Relaxed surfaces of Mg2Pd2Ga (C2/c)

Miller indices refer to the conventional cell with roughly a = 9.4 Å, b = 5.2 Å, c = 7.2 Å, beta = 104.0°. A slab's termination, or an adsorbate's site, needn't be the most stable one. Unless it was free, the lattice is the bulk crystal's, which may come from another functional.

A (101) slab (10 Ga, 20 Mg and 20 Pd atoms), relaxed in r2SCAN:
50
Lattice="5.1767 0 0 0 13.5362 0 0 0 25.4158" pbc="T T F"
Ga 3.459 3.794 7.51
Pd 3.098 6.164 7.488
Ga 4.306 10.562 7.51
Pd 4.667 12.932 7.488
Mg 0.659 1.943 7.657
Mg 1.93 8.711 7.657
Mg 0.528 5.763 8.116
Mg 2.061 12.531 8.116
Pd 3.283 1.528 8.342
Pd 4.482 8.296 8.342
Pd 1.806 3.728 9.436
Pd 0.782 10.496 9.436
Mg 3.175 6.289 10.057
Mg 4.59 13.057 10.057
Ga 1.737 1.39 10.298
Ga 0.852 8.158 10.298
Mg 4.415 3.139 10.492
Mg 3.35 9.907 10.492
Pd 0.608 5.705 10.855
Pd 1.98 12.474 10.855
Pd 3.346 1.052 12.125
Pd 4.419 7.821 12.125
Mg 1.807 3.66 12.356
Mg 0.781 10.428 12.356
Ga 4.111 5.472 12.708
Ga 3.654 12.24 12.708
Mg 0.781 0.515 13.06
Mg 1.807 7.283 13.06
Pd 4.419 3.122 13.291
Pd 3.346 9.891 13.291
Pd 0.608 5.238 14.561
Pd 1.98 12.006 14.561
Mg 3.35 1.036 14.924
Mg 4.415 7.804 14.924
Ga 0.852 2.785 15.118
Ga 1.737 9.553 15.118
Mg 3.175 4.654 15.358
Mg 4.59 11.422 15.358
Pd 0.782 0.447 15.98
Pd 1.806 7.215 15.98
Pd 4.482 2.647 17.074
Pd 3.283 9.415 17.074
Mg 0.528 5.18 17.3
Mg 2.061 11.949 17.3
Mg 1.93 2.232 17.759
Mg 0.659 9 17.759
Ga 4.306 0.381 17.906
Pd 3.098 4.779 17.927
Ga 3.459 7.149 17.906
Pd 4.667 11.547 17.927

A (311) slab (10 Ga, 20 Mg and 20 Pd atoms), relaxed in r2SCAN with the first 14 atoms held:
50
Lattice="8.8268 0 0 -3.4727 8.4688 0 0 0 24.6326" pbc="T T F"
Mg 2.483 1.469 10.549
Pd 6.707 5.13 10.553
Pd 6.882 2.769 11.773
Mg 2.279 6.429 11.777
Ga 4.994 1.249 12.173
Pd 1.79 3.551 12.288
Mg 4.538 4.189 12.341
Mg -2.812 7.211 12.292
Pd -0.064 7.849 12.344
Ga 0.205 1.683 12.459
Pd 7.143 0.163 12.86
Mg -0.553 4.971 12.856
Mg 2.716 1.462 14.083
Pd 3.846 6.27 14.079
Mg 4.877 7.958 7.327
Ga 7.614 2.888 7.541
Pd 4.327 5.163 7.633
Ga 2.676 3.283 7.698
Mg 3.29 0.423 7.842
Pd 6.131 0.983 7.817
Mg -1.915 5.639 7.8
Pd 0.528 4.632 7.985
Pd 0.866 1.709 8.232
Mg 2.237 6.714 8.19
Mg 5.236 3.003 9.438
Pd -2.278 7.764 9.457
Ga 4.573 6.206 9.873
Ga -0.099 6.485 9.923
Pd 4.802 0.069 9.984
Pd 2.849 4.402 9.958
Mg 7.567 0.666 10.076
Mg 0.159 3.542 10.226
Mg 1.567 7.858 14.407
Mg 6.458 2.265 14.557
Pd 0.397 2.862 14.649
Ga 1.825 4.915 14.71
Pd -1.123 6.998 14.675
Ga 5.98 5.194 14.76
Pd 4.004 3.636 15.175
Mg 5.317 8.397 15.195
Pd 4.333 1.222 16.4
Mg -0.51 4.686 16.443
Pd 1.198 6.768 16.648
Pd 7.894 1.948 16.815
Mg 1.909 2.508 16.791
Mg 3.641 5.761 16.833
Ga -0.95 8.117 16.935
Pd 6.226 6.237 17
Ga 6.411 0.043 17.092
Mg 5.676 3.442 17.306

A (111) slab (6 Ga, 12 Mg and 12 Pd atoms), relaxed in r2SCAN:
30
Lattice="5.4939 0 0 0.7015 8.7989 0 0 0 24.6556" pbc="T T F"
Mg 4.522 0.383 7.487
Mg 3.11 6.65 7.807
Pd 1.676 0.558 8.009
Ga 0.463 2.668 8.297
Ga 5.941 6.608 8.753
Pd 1.843 4.575 8.911
Pd 4.534 4.548 9.037
Pd 4.197 8.195 9.648
Mg 3.175 2.238 9.822
Mg 0.68 0.145 10.412
Mg 2.978 5.956 10.887
Mg 0.579 3.803 11.213
Pd 5.735 6.546 11.345
Ga 4.164 8.313 12.142
Pd 2.003 1.49 12.348
Pd 4.808 1.607 12.308
Ga 3.349 3.582 12.513
Pd 1.778 5.349 13.311
Mg 1.44 8.092 13.443
Mg 4.536 5.939 13.768
Mg 0.638 2.952 14.243
Mg 3.637 0.858 14.834
Pd 3.316 3.701 15.008
Pd 2.98 7.347 15.619
Pd 5.67 7.32 15.745
Ga 1.572 5.287 15.903
Ga 0.855 0.429 16.358
Pd 5.136 2.539 16.646
Mg 4.403 5.245 16.849
Mg 2.29 2.714 17.168

A (11-3) slab (10 Ga, 20 Mg and 20 Pd atoms), relaxed in r2SCAN:
50
Lattice="5.4939 0 0 1.9337 14.5026 0 0 0 23.9579" pbc="T T F"
Ga 2.028 13.848 7.446
Mg 5.317 11.726 7.469
Mg 3.301 1.16 7.642
Ga 1.256 6.599 7.633
Pd 2.036 4.061 7.687
Pd 6.434 9.098 7.654
Pd 4.927 3.333 7.777
Mg 3.988 5.788 7.881
Mg 3.695 9.004 8.039
Pd 2.432 11.435 8.029
Pd 3.958 13.65 8.996
Mg 0.726 1.54 9.451
Ga 3.338 3.342 9.621
Pd 5.224 7.375 9.636
Pd 2.521 7.258 9.745
Mg 0.796 4.808 9.861
Ga 3.966 11.337 9.938
Mg 6.758 9.781 10.1
Mg 6.746 12.97 10.198
Pd 3.511 0.935 10.336
Pd 4.98 3.075 11.445
Mg 3.869 5.642 11.617
Ga 1 7.368 11.753
Mg 3.917 8.806 11.88
Pd 5.418 11.256 11.927
Pd 2.626 11.288 12.031
Mg 4.126 13.738 12.078
Ga 5.11 0.674 12.205
Mg 2.241 2.4 12.341
Pd 1.13 4.966 12.513
Pd 2.599 7.106 13.622
Mg 1.298 9.575 13.76
Mg 6.78 12.763 13.858
Ga 4.077 11.207 14.02
Mg 5.314 3.234 14.097
Pd 3.589 0.783 14.213
Pd 0.886 0.667 14.322
Ga 2.772 4.7 14.337
Mg 5.384 6.501 14.507
Pd 4.086 8.895 14.962
Pd 5.612 11.109 15.929
Mg 4.348 13.54 15.919
Mg 2.122 2.254 16.077
Pd 1.183 4.709 16.181
Ga 4.854 1.443 16.325
Pd 4.074 3.981 16.271
Mg 2.809 6.882 16.316
Pd 7.104 13.446 16.304
Ga 6.015 8.696 16.512
Mg 2.726 10.818 16.489
